Relaxed surfaces of GeSe (Pnma)

Miller indices refer to the conventional cell with roughly a = 10.9 Å, b = 3.8 Å, c = 4.6 Å. A slab's termination, or an adsorbate's site, needn't be the most stable one. Unless it was free, the lattice is the bulk crystal's, which may come from another functional.

A (100) slab (4 Ge and 4 Se atoms), relaxed in r2SCAN+rVV10:
8
Lattice="3.7977 0 0 0 4.5466 0 0 0 22.1348" pbc="T T F"
Ge 0.949 1.781 6.997
Se 2.848 0.066 7.174
Se 0.949 2.329 9.461
Ge 2.848 4.042 9.657
Ge 0.949 0.504 12.478
Se 2.848 2.218 12.674
Se 0.949 4.481 14.96
Ge 2.848 2.766 15.138

A (001) slab (12 Ge and 12 Se atoms), relaxed in r2SCAN+rVV10:
24
Lattice="3.7977 0 0 0 10.9571 0 0 0 28.7543" pbc="T T F"
Ge 0.949 10.309 7.505
Se 0.949 1.594 8.713
Se 2.848 9.366 8.921
Ge 2.848 6.794 9.241
Ge 2.848 1.238 10.41
Se 2.848 3.741 10.934
Se 0.949 7.011 10.93
Ge 0.949 9.553 11.53
Ge 0.949 4.025 12.63
Se 2.848 9.254 13.211
Se 0.949 1.544 13.283
Ge 2.848 6.763 13.783
Ge 2.848 1.285 14.971
Se 2.848 3.775 15.543
Se 0.949 7.023 15.471
Ge 0.949 9.504 16.125
Ge 0.949 4.074 17.224
Se 0.949 1.532 17.824
Se 2.848 9.219 17.82
Ge 2.848 6.717 18.344
Ge 2.848 1.316 19.513
Se 2.848 3.887 19.833
Se 0.949 7.072 20.041
Ge 0.949 4.831 21.249

A (201) slab (12 Ge and 12 Se atoms), relaxed in r2SCAN+rVV10:
24
Lattice="3.7977 0 0 0 14.2388 0 0 0 22.8994" pbc="T T F"
Se 0.949 8.532 6.91
Se 2.848 11.659 7.209
Ge 0.949 5.971 7.41
Ge 2.848 1.276 8.405
Ge 2.848 9.378 8.401
Ge 0.949 12.891 8.382
Se 0.949 2.903 8.713
Se 2.848 6.221 9.102
Se 0.949 11.42 10.446
Ge 2.848 4.292 10.788
Se 2.848 0.442 10.894
Ge 0.949 8.073 10.969
Ge 2.848 12.252 11.931
Se 0.949 5.644 12.006
Ge 0.949 1.794 12.112
Se 2.848 8.905 12.453
Se 0.949 14.104 13.798
Se 2.848 3.183 14.187
Ge 0.949 4.81 14.494
Ge 2.848 7.434 14.517
Ge 0.949 10.947 14.499
Ge 2.848 0.115 15.489
Se 0.949 8.666 15.69
Se 2.848 11.793 15.989
